Relaxed point defects in MgZr3N (Pm-3m)

Each is one defect in a periodic cell, named by the atoms that it adds and removes. Nearby atoms may have rearranged, and its site needn't be the most stable one. Unless it was free, the lattice is the bulk crystal's, which may come from another functional.

One N vacancy (Mg10N9Zr30), relaxed in r2SCAN:
49
Lattice="9.0367 0 -4.5184 4.5184 0 9.0367 0 -9.0367 4.5184" pbc="T T T"
N 6.78 -2.257 -2.261
Zr 9.043 -2.262 -2.259
Mg 9.044 -9.03 0.015
Zr 6.787 -6.774 0.017
Mg 4.518 -4.519 0
Mg 9.043 -4.526 0.013
Zr 2.254 -2.259 0.003
Zr 6.783 -2.256 0.002
Zr 6.779 -9.031 2.269
Zr 4.5 -6.781 2.271
N 6.751 -6.778 2.266
Zr 9.047 -6.776 2.268
Zr 2.251 -4.539 2.262
Zr 6.779 -4.524 2.269
N 2.259 -2.289 2.26
Zr 4.51 -2.259 2.262
N 6.778 -2.259 2.259
Zr 9.045 -2.26 2.256
N 11.297 -2.23 2.258
Mg 4.506 -9.035 4.527
Mg 9.049 -9.028 4.509
Zr 2.255 -6.785 4.536
Zr 6.778 -6.778 4.518
Zr 11.3 -6.77 4.501
Mg 4.506 -4.527 4.528
Mg 9.049 -4.52 4.51
Zr 2.259 -2.259 4.518
Zr 6.772 -2.262 4.516
Zr 11.301 -2.259 4.515
Mg 9.037 0.001 4.518
Zr 2.262 -9.031 6.778
Zr 6.777 -9.031 6.768
Zr 11.304 -9.016 6.774
Zr 4.508 -6.779 6.769
N 6.804 -6.777 6.771
Zr 9.055 -6.774 6.766
N 11.305 -6.768 6.799
Zr 2.257 -4.524 6.777
Zr 6.776 -4.524 6.768
Zr 11.305 -4.521 6.774
Zr 4.513 -2.257 6.777
N 6.775 -2.261 6.779
Zr 9.037 -2.259 6.778
Mg 4.512 -9.029 9.023
Zr 6.768 -6.781 9.019
Mg 4.511 -4.526 9.022
Zr 6.769 -9.035 11.299
Zr 4.518 -6.778 11.296
N 6.769 -6.787 11.274
